Relaxed structures from a DFT study of Al on Ge's site at the 90° Shockley partial in Ge (Fd-3m)

They can include metastable forms and reference structures, such as a clean host or a free molecule. Learned potentials proposed many of the starting structures, and made any amorphous part.

The defect in the dipole's cell (AlGe575, charge -1), relaxed in r2SCAN:
576
Lattice="19.6782 -19.7375 0.0104 21.9969 19.7375 -0.0297 0 0 16.0607" pbc="T T T"
Ge 20.504 -16.856 0.015
Ge 22.785 -16.018 0.013
Ge 15.735 -13.564 0.012
Ge 22.695 -13.56 0.009
Ge 18.054 -12.736 0.013
Ge 24.974 -12.693 0.007
Ge 11.012 -10.296 0.018
Ge 18.023 -10.269 0.009
Ge 24.947 -10.251 0.003
Ge 20.345 -9.45 0.007
Ge 20.376 -6.987 0.008
Ge 27.27 -6.995 -0.006
Ge 15.733 -6.158 0.002
Ge 22.7 -6.164 0.004
Ge 29.576 -6.192 0.016
Ge 8.61 -6.146 0.009
Ge 15.836 -3.688 0.003
Ge 22.806 -3.702 0.005
Ge 29.611 -3.747 0.025
Ge 3.826 -2.88 0.02
Ge 18.208 -2.877 0.002
Ge 25.139 -2.881 -0.003
Ge 18.524 -0.424 0.009
Ge 1.126 0.414 0.031
Ge 20.858 0.42 -0.011
Ge 35.525 2.821 0.003
Ge 7.672 2.917 -0.005
Ge 21.153 2.873 -0.001
Ge 14.359 3.021 0.016
Ge 30.621 3.585 0.038
Ge 23.502 3.705 -0.002
Ge 37.827 3.707 -0.005
Ge 16.663 3.767 0.002
Ge 30.648 6.089 0.013
Ge 16.724 6.204 0.005
Ge 23.605 6.168 -0.009
Ge 32.998 6.935 -0.011
Ge 19.03 7.009 -0.005
Ge 25.949 6.976 -0.001
Ge 25.976 9.447 -0.01
Ge 12.154 9.458 -0.012
Ge 19.047 9.458 0
Ge 14.451 10.255 0.026
Ge 21.355 10.279 -0.003
Ge 28.313 10.258 0.008
Ge 21.311 12.738 -0.011
Ge 28.287 12.737 -0.006
Ge 16.72 13.506 -0.016
Ge 23.618 13.56 -0.015
Ge 23.519 16.021 -0.014
Ge 18.892 16.841 -0.013
Ge 3.493 -0.416 0.081
Ge 7.949 0.449 0.071
Ge 14.432 12.688 0.057
Ge 31.921 -2.985 0.152
Ge 13.926 0.643 0.274
Ge 32.482 -0.643 0.68
Ge 11.606 0.649 1.304
Ge 34.792 -0.631 1.723
Ge 11.044 3.002 1.841
Ge 12.197 -6.083 1.943
Ge 12.234 -3.577 1.875
Ge 24.342 0.407 1.937
Ge 8.716 7.067 1.937
Ge 17.047 -16.851 2.022
Ge 19.341 -16.013 2.024
Ge 19.236 -13.556 2.018
Ge 26.124 -13.527 1.999
Ge 14.505 -12.795 2.018
Ge 21.538 -12.731 2.015
Ge 14.506 -10.297 2.01
Ge 21.504 -10.274 2.011
Ge 28.372 -10.249 1.982
Ge 16.844 -9.463 2.019
Ge 30.684 -9.495 2.002
Ge 9.838 -9.438 2.025
Ge 23.807 -9.439 2.012
Ge 30.682 -7.076 2.009
Ge 16.877 -6.982 2.022
Ge 23.835 -6.988 2.011
Ge 9.843 -6.927 2.012
Ge 19.222 -6.169 2.017
Ge 26.146 -6.173 2.003
Ge 5.03 -3.691 2.034
Ge 19.329 -3.701 2.021
Ge 26.238 -3.72 2.005
Ge 35.22 -3.019 2.009
Ge 21.678 -2.874 2.009
Ge 28.549 -2.913 2.042
Ge 7.353 -2.828 2.043
Ge 14.679 -2.815 1.987
Ge 21.969 -0.419 1.99
Ge 28.807 -0.45 1.96
Ge 17.494 0.426 2.039
Ge 39.367 0.423 1.987
Ge 4.263 2.885 2.014
Ge 17.721 2.884 2.015
Ge 24.657 2.862 1.994
Ge 34.172 3.532 2
Ge 27.052 3.647 1.989
Ge 20.043 3.709 2.01
Ge 6.508 3.768 1.98
Ge 13.273 3.899 1.997
Ge 27.124 6.13 1.996
Ge 34.16 6.053 1.993
Ge 20.147 6.167 2.007
Ge 13.3 6.304 2.01
Ge 29.488 6.921 2.037
Ge 15.61 7.036 2.014
Ge 22.469 6.995 2.004
Ge 29.505 9.427 2.014
Ge 15.61 9.463 2.025
Ge 22.495 9.459 2.004
Ge 17.904 10.279 2.008
Ge 24.82 10.277 2.002
Ge 17.865 12.724 2.007
Ge 24.79 12.745 2
Ge 20.154 13.555 2
Ge 27.112 13.577 2.003
Ge 20.048 16.006 1.992
Ge 22.328 16.845 1.992
Ge 22.015 19.308 2.002
Ge 32.969 -6.281 2.102
Ge 15.179 -0.383 2.085
Ge 4.667 0.433 2.088
Ge 31.712 2.762 2.113
Ge 32.955 -3.857 2.161
Ge 7.082 -0.357 2.196
Ge 31.102 0.353 2.415
Ge 11.742 -0.357 3.608
Ge 35.757 0.354 3.826
Ge 11.13 -2.765 3.909
Ge 38.171 -0.434 3.933
Ge 27.664 0.382 3.938
Ge 9.886 3.854 3.861
Ge 9.873 6.277 3.921
Ge 20.513 -16.851 4.031
Ge 22.791 -16.01 4.032
Ge 15.727 -13.583 4.021
Ge 22.691 -13.559 4.023
Ge 18.048 -12.75 4.023
Ge 24.978 -12.728 4.017
Ge 11.011 -10.303 4.025
Ge 18.023 -10.283 4.022
Ge 24.938 -10.285 4.016
Ge 20.344 -9.46 4.02
Ge 27.23 -9.467 3.999
Ge 13.338 -9.429 4.007
Ge 20.378 -6.998 4.019
Ge 27.235 -7.04 4.01
Ge 13.352 -6.923 3.985
Ge 29.544 -6.308 4.013
Ge 22.698 -6.167 4.016
Ge 8.68 -6.057 4.031
Ge 15.715 -6.13 4.027
Ge 29.571 -3.902 4.026
Ge 36.333 -3.772 4.043
Ge 22.802 -3.71 4.012
Ge 15.79 -3.647 4.034
Ge 8.668 -3.535 4.024
Ge 3.797 -2.89 4.032
Ge 18.185 -2.862 4.029
Ge 25.125 -2.888 4.006
Ge 3.474 -0.425 4.037
Ge 25.352 -0.433 3.982
Ge 1.147 0.424 4.011
Ge 20.876 0.419 4.033
Ge 28.163 2.814 4.036
Ge 35.486 2.825 3.98
Ge 14.296 2.91 3.982
Ge 21.166 2.874 4.016
Ge 7.621 3.016 4.014
Ge 16.608 3.714 4.019
Ge 23.516 3.702 4.004
Ge 37.809 3.685 3.99
Ge 16.701 6.168 4.021
Ge 23.617 6.171 4.013
Ge 32.997 6.924 4.011
Ge 19.012 6.986 4.015
Ge 25.965 6.981 4.003
Ge 12.16 7.072 4.015
Ge 19.036 9.438 4.012
Ge 12.148 9.491 4.019
Ge 25.995 9.463 4.01
Ge 14.459 10.244 4.038
Ge 21.343 10.267 4.007
Ge 28.338 10.292 4.014
Ge 21.302 12.726 4.009
Ge 28.335 12.79 4.006
Ge 16.719 13.522 4.025
Ge 23.606 13.549 4.008
Ge 23.499 16.007 4
Ge 18.898 16.854 3.996
Ge 18.503 -0.408 4.086
Ge 14.036 0.447 4.064
Ge 30.608 3.575 4.148
Ge 30.642 6.08 4.081
Ge 14.448 12.667 4.075
Ge 31.8 -3.005 4.183
Ge 8.049 0.627 4.3
Ge 31.237 -0.653 4.72
Ge 10.359 0.64 5.341
Ge 28.917 -0.645 5.749
Ge 39.348 0.409 5.942
Ge 10.922 2.982 5.87
Ge 17.017 -16.865 6.033
Ge 19.32 -16.029 6.037
Ge 19.223 -13.568 6.035
Ge 26.123 -13.51 6.039
Ge 14.552 -12.741 6.028
Ge 21.528 -12.743 6.033
Ge 14.528 -10.263 6.014
Ge 21.492 -10.286 6.031
Ge 28.385 -10.259 6.001
Ge 23.795 -9.458 6.023
Ge 30.684 -9.462 6.038
Ge 9.843 -9.444 6.033
Ge 16.861 -9.447 6.026
Ge 16.892 -6.977 6.022
Ge 23.817 -7.011 6.025
Ge 30.68 -7.041 6.045
Ge 9.844 -6.938 6.034
Ge 19.233 -6.167 6.024
Ge 26.122 -6.206 6.018
Ge 12.192 -6.09 6.009
Ge 26.182 -3.77 6.02
Ge 5.013 -3.714 6.029
Ge 19.343 -3.706 6.023
Ge 12.222 -3.587 5.984
Ge 28.485 -3.023 6.007
Ge 21.691 -2.874 6.021
Ge 35.171 -2.922 6.029
Ge 7.315 -2.824 6.02
Ge 34.892 -0.453 5.951
Ge 21.986 -0.422 6.033
Ge 24.323 0.416 6.01
Ge 4.27 2.899 6.028
Ge 17.708 2.877 6.029
Ge 24.638 2.866 6.018
Ge 13.232 3.743 5.998
Ge 20.04 3.703 6.021
Ge 27.007 3.689 6.02
Ge 34.313 3.665 6.026
Ge 6.519 3.793 6.042
Ge 34.229 6.142 6.014
Ge 13.269 6.189 6.006
Ge 20.147 6.166 6.025
Ge 27.104 6.16 6.027
Ge 8.733 7.046 5.956
Ge 15.576 6.99 6.03
Ge 22.472 6.992 6.027
Ge 15.586 9.431 6.04
Ge 22.478 9.461 6.019
Ge 29.507 9.453 6.026
Ge 17.884 10.244 6.019
Ge 24.814 10.258 6.024
Ge 17.87 12.688 6.015
Ge 24.784 12.727 6.015
Ge 20.146 13.568 6.011
Ge 27.103 13.557 6.013
Ge 20.052 16.02 6.004
Ge 22.338 16.849 6.01
Ge 22.037 19.317 5.982
Ge 32.979 -6.268 6.089
Ge 32.954 -3.846 6.142
Ge 14.634 -2.813 6.067
Ge 6.803 -0.386 6.129
Ge 4.499 0.431 6.068
Ge 17.323 0.432 6.096
Ge 31.99 2.8 6.138
Ge 29.462 6.963 6.052
Ge 14.897 -0.345 6.203
Ge 32.614 0.387 6.433
Ge 10.229 -0.389 7.62
Ge 10.851 -2.802 7.915
Ge 27.947 0.345 7.851
Ge 36.039 0.381 7.925
Ge 9.89 3.842 7.911
Ge 20.504 -16.856 8.046
Ge 22.785 -16.018 8.044
Ge 15.735 -13.564 8.042
Ge 22.695 -13.56 8.04
Ge 18.053 -12.736 8.044
Ge 24.974 -12.693 8.037
Ge 11.009 -10.295 8.046
Ge 18.022 -10.269 8.04
Ge 24.948 -10.251 8.034
Ge 13.345 -9.454 8.024
Ge 20.344 -9.449 8.038
Ge 27.249 -9.434 8.009
Ge 13.377 -6.965 8.001
Ge 20.375 -6.987 8.038
Ge 27.27 -6.994 8.025
Ge 15.732 -6.159 8.032
Ge 22.7 -6.163 8.034
Ge 29.577 -6.192 8.048
Ge 8.61 -6.144 8.039
Ge 36.324 -3.798 8.011
Ge 8.529 -3.667 8.028
Ge 15.835 -3.689 8.033
Ge 22.805 -3.701 8.035
Ge 18.208 -2.878 8.031
Ge 25.138 -2.878 8.025
Ge 18.524 -0.426 8.039
Ge 25.521 -0.434 7.958
Ge 38.342 -0.437 7.986
Ge 20.858 0.42 8.018
Ge 28.206 2.813 7.986
Ge 35.525 2.82 8.034
Ge 7.673 2.919 8.025
Ge 21.154 2.871 8.033
Ge 14.36 3.021 8.046
Ge 23.506 3.696 8.02
Ge 37.827 3.707 8.026
Ge 16.662 3.769 8.034
Ge 23.599 6.15 8.045
Ge 30.647 6.09 8.044
Ge 16.73 6.206 8.037
Ge 9.867 6.264 7.965
Ge 32.997 6.936 8.019
Ge 12.166 7.037 8.009
Ge 19.035 7.015 8.037
Ge 25.94 6.983 8.033
Ge 12.16 9.458 8.017
Ge 19.057 9.468 8.015
Ge 25.993 9.457 8.042
Ge 21.356 10.284 8.031
Ge 28.323 10.257 8.03
Ge 21.304 12.729 8.004
Ge 28.289 12.737 8.028
Ge 16.724 13.504 8.016
Ge 23.614 13.554 8.028
Ge 23.521 16.015 8.018
Ge 18.896 16.834 8.016
Ge 29.611 -3.747 8.056
Ge 3.826 -2.879 8.052
Ge 3.493 -0.415 8.112
Ge 1.126 0.414 8.062
Ge 7.95 0.451 8.101
Ge 30.619 3.586 8.068
Ge 14.46 10.253 8.055
Ge 14.436 12.686 8.087
Ge 31.922 -2.986 8.183
Ge 13.926 0.643 8.305
Ge 32.483 -0.644 8.712
Ge 11.606 0.65 9.335
Ge 34.793 -0.632 9.753
Ge 12.233 -3.578 9.905
Ge 11.044 3.002 9.871
Ge 19.235 -13.557 10.048
Ge 26.125 -13.527 10.029
Ge 14.504 -12.795 10.049
Ge 21.537 -12.731 10.045
Ge 14.503 -10.297 10.041
Ge 21.504 -10.274 10.042
Ge 28.377 -10.249 10.012
Ge 16.841 -9.463 10.05
Ge 30.69 -9.495 10.032
Ge 23.806 -9.439 10.043
Ge 30.685 -7.076 10.039
Ge 23.835 -6.987 10.041
Ge 9.843 -6.927 10.043
Ge 19.221 -6.169 10.048
Ge 26.145 -6.17 10.034
Ge 12.196 -6.083 9.973
Ge 26.237 -3.716 10.036
Ge 35.223 -3.021 10.039
Ge 21.678 -2.873 10.039
Ge 14.677 -2.818 10.018
Ge 21.968 -0.419 10.02
Ge 28.806 -0.449 9.99
Ge 24.342 0.408 9.968
Ge 39.367 0.419 10.017
Ge 4.264 2.885 10.045
Ge 17.716 2.873 10.045
Ge 24.655 2.86 10.024
Ge 34.171 3.531 10.03
Ge 27.05 3.65 10.019
Ge 20.031 3.699 10.041
Ge 6.508 3.768 10.01
Ge 13.273 3.9 10.028
Ge 20.162 6.147 10.037
Ge 27.121 6.133 10.027
Ge 34.159 6.054 10.023
Ge 13.303 6.305 10.041
Ge 15.613 7.037 10.044
Ge 22.46 7 10.035
Ge 8.717 7.067 9.967
Ge 29.506 9.428 10.045
Al 22.501 9.457 10.035
Ge 17.917 10.274 10.038
Ge 24.818 10.275 10.033
Ge 17.872 12.719 10.037
Ge 24.813 12.732 10.03
Ge 20.162 13.546 10.03
Ge 27.116 13.591 10.033
Ge 20.051 15.997 10.022
Ge 22.329 16.843 10.023
Ge 22.015 19.305 10.032
Ge 17.046 -16.854 10.052
Ge 19.34 -16.014 10.054
Ge 9.838 -9.438 10.056
Ge 16.876 -6.983 10.052
Ge 32.972 -6.283 10.132
Ge 5.039 -3.683 10.064
Ge 19.328 -3.701 10.051
Ge 28.549 -2.912 10.072
Ge 7.358 -2.821 10.074
Ge 15.176 -0.388 10.115
Ge 4.669 0.434 10.118
Ge 17.489 0.42 10.069
Ge 31.71 2.763 10.144
Ge 29.486 6.922 10.068
Ge 15.621 9.465 10.056
Ge 32.957 -3.859 10.192
Ge 7.087 -0.352 10.227
Ge 31.101 0.354 10.445
Ge 11.742 -0.356 11.639
Ge 11.13 -2.764 11.941
Ge 35.759 0.352 11.857
Ge 9.887 3.855 11.892
Ge 24.978 -12.728 12.047
Ge 24.939 -10.284 12.045
Ge 20.344 -9.46 12.05
Ge 27.232 -9.466 12.028
Ge 13.335 -9.429 12.039
Ge 20.377 -6.998 12.049
Ge 27.235 -7.039 12.039
Ge 13.351 -6.923 12.016
Ge 29.545 -6.307 12.043
Ge 22.697 -6.166 12.047
Ge 22.802 -3.709 12.043
Ge 25.125 -2.885 12.038
Ge 25.35 -0.428 12.015
Ge 38.173 -0.44 11.965
Ge 1.147 0.424 12.04
Ge 27.664 0.383 11.969
Ge 35.487 2.823 12.01
Ge 14.296 2.91 12.012
Ge 21.167 2.872 12.043
Ge 7.622 3.018 12.045
Ge 16.608 3.715 12.047
Ge 23.521 3.693 12.042
Ge 37.809 3.685 12.019
Ge 16.708 6.17 12.05
Ge 23.612 6.152 12.02
Ge 9.875 6.278 11.951
Ge 32.996 6.924 12.042
Ge 19.017 6.992 12.034
Ge 25.956 6.988 12.03
Ge 12.162 7.072 12.044
Ge 26.013 9.474 12.019
Ge 21.343 10.27 12.034
Ge 28.337 12.79 12.034
Ge 23.602 13.542 12.026
Ge 23.501 16 12.028
Ge 18.902 16.847 12.028
Ge 20.513 -16.852 12.061
Ge 22.791 -16.01 12.062
Ge 15.727 -13.584 12.051
Ge 22.691 -13.559 12.054
Ge 18.048 -12.75 12.053
Ge 11.007 -10.303 12.058
Ge 18.022 -10.283 12.051
Ge 8.681 -6.056 12.062
Ge 15.714 -6.13 12.057
Ge 29.571 -3.902 12.056
Ge 36.335 -3.775 12.074
Ge 15.79 -3.648 12.065
Ge 8.67 -3.534 12.054
Ge 3.796 -2.89 12.06
Ge 18.185 -2.863 12.06
Ge 3.474 -0.425 12.067
Ge 18.503 -0.41 12.116
Ge 14.035 0.448 12.094
Ge 20.876 0.418 12.065
Ge 28.161 2.815 12.065
Ge 30.641 6.082 12.11
Ge 19.045 9.449 12.058
Ge 12.154 9.491 12.051
Ge 14.468 10.243 12.07
Ge 28.348 10.291 12.053
Ge 14.452 12.665 12.106
Ge 21.295 12.717 12.055
Ge 16.723 13.52 12.053
Ge 31.8 -3.005 12.212
Ge 30.606 3.576 12.179
Ge 8.05 0.63 12.332
Ge 31.237 -0.653 12.749
Ge 10.359 0.641 13.373
Ge 28.917 -0.645 13.779
Ge 10.922 2.982 13.901
Ge 14.528 -10.263 14.044
Ge 28.385 -10.259 14.03
Ge 26.122 -6.206 14.047
Ge 12.192 -6.091 14.041
Ge 12.222 -3.587 14.015
Ge 28.485 -3.023 14.037
Ge 7.315 -2.824 14.049
Ge 34.892 -0.453 13.982
Ge 24.323 0.416 14.048
Ge 39.348 0.409 13.972
Ge 13.232 3.744 14.028
Ge 20.04 3.703 14.047
Ge 34.229 6.142 14.044
Ge 13.269 6.189 14.037
Ge 20.147 6.166 14.044
Ge 27.104 6.16 14.045
Ge 8.733 7.046 13.986
Ge 22.472 6.992 14.034
Ge 22.478 9.46 14.043
Ge 24.814 10.258 14.033
Ge 17.87 12.688 14.048
Ge 24.784 12.727 14.034
Ge 20.146 13.568 14.046
Ge 27.103 13.557 14.039
Ge 20.052 16.02 14.046
Ge 22.338 16.849 14.036
Ge 22.037 19.316 14.011
Ge 17.017 -16.865 14.062
Ge 19.32 -16.029 14.066
Ge 19.224 -13.568 14.065
Ge 26.123 -13.51 14.069
Ge 14.552 -12.741 14.058
Ge 21.528 -12.743 14.063
Ge 21.492 -10.285 14.06
Ge 23.795 -9.458 14.052
Ge 30.684 -9.462 14.067
Ge 9.843 -9.444 14.071
Ge 16.861 -9.447 14.056
Ge 16.892 -6.977 14.053
Ge 23.817 -7.011 14.055
Ge 30.68 -7.041 14.075
Ge 9.844 -6.938 14.065
Ge 32.979 -6.268 14.118
Ge 19.233 -6.167 14.055
Ge 26.182 -3.77 14.05
Ge 5.013 -3.714 14.057
Ge 19.343 -3.706 14.054
Ge 21.691 -2.874 14.053
Ge 35.171 -2.922 14.058
Ge 14.634 -2.813 14.098
Ge 21.986 -0.422 14.065
Ge 4.499 0.431 14.098
Ge 17.323 0.432 14.125
Ge 4.27 2.899 14.059
Ge 17.708 2.876 14.057
Ge 24.637 2.866 14.056
Ge 27.007 3.688 14.052
Ge 34.314 3.665 14.055
Ge 6.519 3.793 14.073
Ge 15.576 6.991 14.057
Ge 29.462 6.963 14.083
Ge 15.586 9.431 14.081
Ge 29.506 9.452 14.063
Ge 17.884 10.244 14.052
Ge 32.954 -3.846 14.172
Ge 6.803 -0.386 14.159
Ge 14.897 -0.345 14.233
Ge 31.99 2.8 14.167
Ge 32.614 0.387 14.462
Ge 10.228 -0.39 15.651
Ge 10.85 -2.803 15.946
Ge 27.948 0.344 15.881
Ge 9.889 3.841 15.942
Ge 27.248 -9.435 16.037
Ge 13.379 -6.965 16.032
Ge 36.322 -3.796 16.042
Ge 25.523 -0.437 15.991
Ge 38.34 -0.431 16.018
Ge 36.038 0.384 15.955
Ge 28.208 2.813 16.016
Ge 9.866 6.263 15.996
Ge 12.164 7.037 16.039
Ge 13.348 -9.454 16.056
Ge 8.527 -3.669 16.058
